Relaxed crystal structures

CdO (Fm-3m), relaxed in PBE:
{"group": "Fm-3m", "cell": {"a": 4.768}, "sites": [["Cd", "4a", 0, 0, 0], ["O", "4b", 0.5, 0.5, 0.5]]}

ZnS (Fm-3m), relaxed in PBE:
{"group": "Fm-3m", "cell": {"a": 5.103}, "sites": [["Zn", "4a", 0, 0, 0], ["S", "4b", 0.5, 0.5, 0.5]]}

ScP (Fm-3m), relaxed in PBE:
{"group": "Fm-3m", "cell": {"a": 5.312}, "sites": [["Sc", "4a", 0, 0, 0], ["P", "4b", 0.5, 0.5, 0.5]]}

LiS (Fm-3m), relaxed in PBE:
{"group": "Fm-3m", "cell": {"a": 5.011}, "sites": [["Li", "4a", 0, 0, 0], ["S", "4b", 0.5, 0.5, 0.5]]}

LiO (Fm-3m), relaxed in PBE:
{"group": "Fm-3m", "cell": {"a": 4.105}, "sites": [["Li", "4a", 0, 0, 0], ["O", "4b", 0.5, 0.5, 0.5]]}

LiO (Fm-3m), no spin, relaxed in PBE:
{"group": "Fm-3m", "cell": {"a": 4.066}, "sites": [["Li", "4a", 0, 0, 0], ["O", "4b", 0.5, 0.5, 0.5]]}

HgO (Fm-3m), relaxed in PBE:
{"group": "Fm-3m", "cell": {"a": 4.922}, "sites": [["Hg", "4a", 0, 0, 0], ["O", "4b", 0.5, 0.5, 0.5]]}

SnAs (Fm-3m), relaxed in PBE:
{"group": "Fm-3m", "cell": {"a": 5.804}, "sites": [["Sn", "4a", 0, 0, 0], ["As", "4b", 0.5, 0.5, 0.5]]}
